Relaxed structures: R-3m RbLuS2(10-14) on P-3m1 SnS2(0001)

4 cells of RbLuS2(10-14) on 12 of SnS2(0001), with [12-3-1] along [5-4-10]; the film is strained by +1.6% and −1.9% in the plane and +0.4% along its normal. The learned potential PET-MAD placed the film on the substrate, for up to three pairs of terminations. DFT then relaxed up to 6 Å on each side of the interface, with the rest of the substrate held and the rest of the film rigid, and the same atoms of each slab alone.

The interface (28 Lu, 28 Rb, 152 S and 48 Sn atoms), relaxed in r2SCAN+rVV10:
256
Lattice="-1.832 9.5192 0 -14.6558 0 0 0 0 56" pbc="T T F"
S -12.822 1.06 6.95
S -9.158 1.06 6.95
S -5.494 1.06 6.95
S -1.83 1.06 6.95
S -14.654 4.234 6.95
S -10.99 4.234 6.95
S -7.326 4.234 6.95
S -3.662 4.234 6.95
S -12.822 7.407 6.95
S -9.158 7.407 6.95
S -5.494 7.407 6.95
S -1.83 7.407 6.95
Sn -14.654 0.003 8.414
Sn -10.99 0.003 8.414
Sn -7.326 0.003 8.414
Sn -3.662 0.003 8.414
Sn -12.822 3.176 8.414
Sn -9.158 3.176 8.414
Sn -5.494 3.176 8.414
Sn -1.83 3.176 8.414
Sn -14.654 6.349 8.414
Sn -10.99 6.349 8.414
Sn -7.326 6.349 8.414
Sn -3.662 6.349 8.414
S -14.656 2.118 9.877
S -10.992 2.118 9.877
S -7.328 2.118 9.877
S -3.664 2.118 9.877
S -12.824 5.292 9.877
S -9.16 5.292 9.877
S -5.496 5.292 9.877
S -1.832 5.292 9.877
S -14.656 8.465 9.877
S -10.992 8.465 9.877
S -7.328 8.465 9.877
S -3.664 8.465 9.877
S -12.824 1.058 12.874
S -9.16 1.058 12.874
S -5.496 1.058 12.874
S -1.832 1.058 12.874
S -14.656 4.231 12.874
S -10.992 4.231 12.874
S -7.328 4.231 12.874
S -3.664 4.231 12.874
S -12.824 7.404 12.874
S -9.16 7.404 12.874
S -5.496 7.404 12.874
S -1.832 7.404 12.874
Sn -10.992 0 14.338
Sn -7.328 0 14.338
Sn -3.664 0 14.338
Sn 0 0 14.338
Sn -12.824 3.173 14.338
Sn -9.16 3.173 14.338
Sn -5.496 3.173 14.338
Sn -1.832 3.173 14.338
Sn -14.656 6.346 14.338
Sn -10.992 6.346 14.338
Sn -7.328 6.346 14.338
Sn -3.664 6.346 14.338
S -14.656 2.115 15.802
S -10.992 2.115 15.802
S -7.328 2.115 15.802
S -3.664 2.115 15.802
S -12.824 5.288 15.802
S -9.16 5.288 15.802
S -5.496 5.288 15.802
S -1.832 5.288 15.802
S -14.656 8.461 15.802
S -10.992 8.461 15.802
S -7.328 8.461 15.802
S -3.664 8.461 15.802
S -12.824 1.058 18.803
S -9.16 1.058 18.803
S -5.496 1.058 18.803
S -1.832 1.058 18.803
S -14.656 4.231 18.803
S -10.992 4.231 18.803
S -7.328 4.231 18.803
S -3.664 4.231 18.803
S -12.824 7.404 18.803
S -9.16 7.404 18.803
S -5.496 7.404 18.803
S -1.832 7.404 18.803
Sn -10.992 0 20.266
Sn -7.328 0 20.266
Sn -3.664 0 20.266
Sn 0 0 20.266
Sn -12.824 3.173 20.266
Sn -9.16 3.173 20.266
Sn -5.496 3.173 20.266
Sn -1.832 3.173 20.266
Sn -14.656 6.346 20.266
Sn -10.992 6.346 20.266
Sn -7.328 6.346 20.266
Sn -3.664 6.346 20.266
S -14.656 2.115 21.73
S -10.992 2.115 21.73
S -7.328 2.115 21.73
S -3.664 2.115 21.73
S -12.824 5.288 21.73
S -9.16 5.288 21.73
S -5.496 5.288 21.73
S -1.832 5.288 21.73
S -14.656 8.461 21.73
S -10.992 8.461 21.73
S -7.328 8.461 21.73
S -3.664 8.461 21.73
S -12.837 1.06 24.686
S -9.103 1.058 24.723
S -14.675 4.248 24.683
S -11.002 4.231 24.7
S -12.808 7.41 24.696
S -1.827 7.412 24.694
S -5.475 1.056 24.822
S -1.882 1.052 24.755
S -3.671 4.234 24.756
S -7.303 4.265 24.779
S -9.133 7.409 24.788
S -5.539 7.436 24.83
Sn -10.982 0.013 26.13
Sn -12.839 3.183 26.149
Sn -14.652 6.35 26.15
Sn -0.002 0.018 26.163
Sn -9.165 3.182 26.166
Sn -5.483 3.184 26.235
Sn -1.816 3.181 26.191
Sn -11.001 6.34 26.187
Sn -3.644 6.375 26.18
Sn -3.656 0.015 26.322
Sn -7.351 6.349 26.31
Sn -9.158 9.514 26.259
S -10.993 2.087 27.618
S -14.637 2.16 27.636
S -12.848 5.289 27.639
S -1.823 5.322 27.649
S -14.65 8.471 27.623
S -7.336 2.137 27.679
S -3.62 2.154 27.739
S -9.214 5.251 27.692
S -5.467 5.299 27.691
S -11.028 8.451 27.666
S -3.589 8.467 27.688
S -7.351 8.486 27.793
Rb -11.425 0.27 30.644
Rb -1.808 7.413 30.622
Rb -8.252 2.691 30.844
S -11.354 3.708 30.807
S -4.943 8.444 30.84
S -14.548 1.269 30.904
Rb -5.009 5.045 30.942
S -8.133 6.075 30.864
Lu -2.491 1.462 31.298
S -5.169 1.756 31.317
Lu -13.935 3.83 31.31
S -1.941 4.116 31.308
Lu -10.733 6.239 31.305
S -13.41 6.509 31.313
Lu -7.53 8.612 31.262
S -10.204 8.902 31.322
S -7.532 8.625 33.845
S -2.499 1.483 33.861
S -13.94 3.863 33.865
S -10.741 6.241 33.86
Rb -14.071 0.508 33.999
Lu -5.18 1.773 34.008
Rb -10.871 2.891 33.968
Lu -1.968 4.159 34.012
Rb -7.662 5.298 34.007
Lu -13.428 6.549 34.004
Rb -4.446 7.675 33.982
Lu -10.212 8.925 34.008
S -7.822 2.027 34.237
S -4.612 4.4 34.241
S -1.411 6.774 34.23
S -12.855 9.16 34.232
S -5.106 1.689 36.698
S -1.9 4.069 36.698
S -13.35 6.449 36.698
S -10.144 8.829 36.698
Rb -2.047 0.763 36.948
Lu -7.77 1.954 36.948
Rb -13.496 3.143 36.948
Lu -4.564 4.334 36.948
Rb -10.29 5.523 36.948
Lu -1.358 6.714 36.948
Rb -7.085 7.903 36.948
Lu -12.808 9.094 36.948
S -10.435 2.22 37.197
S -7.23 4.599 37.197
S -4.024 6.979 37.197
S -15.474 9.359 37.197
S -7.709 1.916 39.643
S -4.503 4.296 39.643
S -1.297 6.676 39.643
S -12.747 9.056 39.643
Rb -4.65 0.991 39.893
Lu -10.373 2.182 39.893
Rb -1.444 3.37 39.893
Lu -7.167 4.561 39.893
Rb -12.893 5.75 39.893
Lu -3.961 6.941 39.893
Rb -9.688 8.13 39.893
Lu -15.411 9.321 39.893
S -1.589 0.067 40.142
S -13.039 2.447 40.142
S -9.832 4.827 40.142
S -6.627 7.206 40.142
S -10.312 2.143 42.588
S -7.106 4.523 42.588
S -3.9 6.903 42.588
S -15.35 9.283 42.588
Lu -1.526 0.029 42.838
Rb -7.253 1.218 42.839
Lu -12.976 2.409 42.838
Rb -4.046 3.598 42.839
Lu -9.77 4.789 42.838
Rb -15.496 5.977 42.839
Lu -6.564 7.168 42.838
Rb -12.29 8.357 42.839
S -4.192 0.294 43.087
S -0.986 2.674 43.087
S -12.435 5.054 43.087
S -9.229 7.434 43.087
S -12.926 2.333 45.564
S -9.72 4.712 45.564
S -6.514 7.092 45.564
S -3.308 9.472 45.564
Lu -4.125 0.204 45.791
Rb -9.895 1.46 45.81
Lu -0.919 2.583 45.791
Rb -6.689 3.839 45.81
Lu -12.368 4.963 45.791
Rb -3.483 6.219 45.81
Lu -9.163 7.343 45.791
Rb -14.933 8.599 45.81
S -6.82 0.516 45.905
S -3.614 2.896 45.905
S -15.063 5.276 45.905
S -11.858 7.655 45.905
S -4.16 0.253 48.486
Lu -6.851 0.572 48.473
S -0.955 2.633 48.486
Lu -3.645 2.951 48.473
S -12.404 5.013 48.486
Lu -15.095 5.331 48.473
S -9.198 7.393 48.486
Lu -11.889 7.711 48.473
S -9.433 0.72 48.955
Rb -12.547 1.711 49.02
S -6.227 3.1 48.955
Rb -9.341 4.09 49.02
S -3.021 5.479 48.955
Rb -6.135 6.47 49.02
S -14.47 7.859 48.955
Rb -2.929 8.85 49.02

The strained slab of R-3m RbLuS2(10-14) alone (28 Lu, 28 Rb and 56 S atoms), relaxed in r2SCAN+rVV10:
112
Lattice="-1.832 9.5192 0 -14.6558 0 0 0 0 32" pbc="T T F"
Rb -11.407 0.255 6.862
Rb -8.2 2.636 6.881
Rb -4.995 5.015 6.871
Rb -1.79 7.395 6.877
S -14.522 1.261 6.954
S -11.317 3.641 6.952
S -8.111 6.021 6.953
S -4.905 8.401 6.953
Lu -2.448 1.407 7.434
S -5.13 1.709 7.42
Lu -13.898 3.787 7.433
S -1.925 4.089 7.42
Lu -10.693 6.167 7.433
S -13.375 6.469 7.419
Lu -7.487 8.547 7.433
S -10.169 8.849 7.42
S -2.475 1.455 9.988
S -13.925 3.836 9.988
S -10.72 6.215 9.987
S -7.514 8.595 9.988
Rb -14.049 0.503 10.105
Lu -5.161 1.757 10.116
Rb -10.846 2.877 10.101
Lu -1.955 4.138 10.116
Rb -7.639 5.259 10.102
Lu -13.405 6.518 10.116
Rb -4.434 7.638 10.103
Lu -10.2 8.897 10.116
S -7.803 1.996 10.338
S -4.597 4.375 10.338
S -1.391 6.756 10.338
S -12.841 9.135 10.338
S -5.093 1.666 12.809
S -1.887 4.045 12.809
S -13.337 6.425 12.809
S -10.131 8.805 12.809
Rb -2.034 0.74 13.059
Lu -7.757 1.931 13.059
Rb -13.484 3.12 13.059
Lu -4.551 4.311 13.059
Rb -10.278 5.5 13.059
Lu -1.345 6.691 13.059
Rb -7.072 7.88 13.059
Lu -12.795 9.07 13.059
S -10.423 2.196 13.308
S -7.217 4.576 13.308
S -4.011 6.956 13.308
S -15.461 9.336 13.308
S -7.696 1.893 15.754
S -4.49 4.273 15.754
S -1.284 6.652 15.754
S -12.734 9.032 15.754
Rb -4.637 0.967 16.004
Lu -10.36 2.158 16.004
Rb -1.431 3.347 16.004
Lu -7.154 4.538 16.004
Rb -12.881 5.727 16.004
Lu -3.948 6.918 16.004
Rb -9.675 8.107 16.004
Lu -15.398 9.298 16.004
S -1.576 0.044 16.253
S -13.026 2.423 16.253
S -9.82 4.803 16.253
S -6.614 7.183 16.253
S -10.299 2.12 18.699
S -7.093 4.5 18.699
S -3.887 6.88 18.699
S -15.337 9.259 18.699
Lu -1.513 0.005 18.949
Rb -7.24 1.194 18.95
Lu -12.963 2.385 18.949
Rb -4.034 3.574 18.95
Lu -9.757 4.765 18.949
Rb -15.484 5.954 18.95
Lu -6.551 7.145 18.949
Rb -12.278 8.334 18.95
S -4.179 0.271 19.198
S -0.973 2.651 19.198
S -12.423 5.03 19.198
S -9.217 7.41 19.198
S -12.914 2.309 21.675
S -9.708 4.689 21.675
S -6.502 7.069 21.675
S -3.296 9.449 21.675
Lu -4.112 0.18 21.902
Rb -9.882 1.436 21.921
Lu -0.906 2.56 21.902
Rb -6.676 3.816 21.921
Lu -12.356 4.94 21.902
Rb -3.47 6.196 21.921
Lu -9.15 7.32 21.902
Rb -14.92 8.575 21.921
S -6.807 0.492 22.016
S -3.601 2.872 22.016
S -15.051 5.252 22.016
S -11.845 7.632 22.016
S -4.148 0.23 24.596
Lu -6.839 0.548 24.584
S -0.942 2.61 24.596
Lu -3.632 2.928 24.584
S -12.392 4.99 24.596
Lu -15.082 5.308 24.584
S -9.186 7.369 24.596
Lu -11.876 7.688 24.584
S -9.42 0.697 25.066
Rb -12.534 1.687 25.131
S -6.214 3.076 25.066
Rb -9.328 4.067 25.131
S -3.008 5.456 25.066
Rb -6.122 6.447 25.131
S -14.458 7.836 25.066
Rb -2.916 8.827 25.131
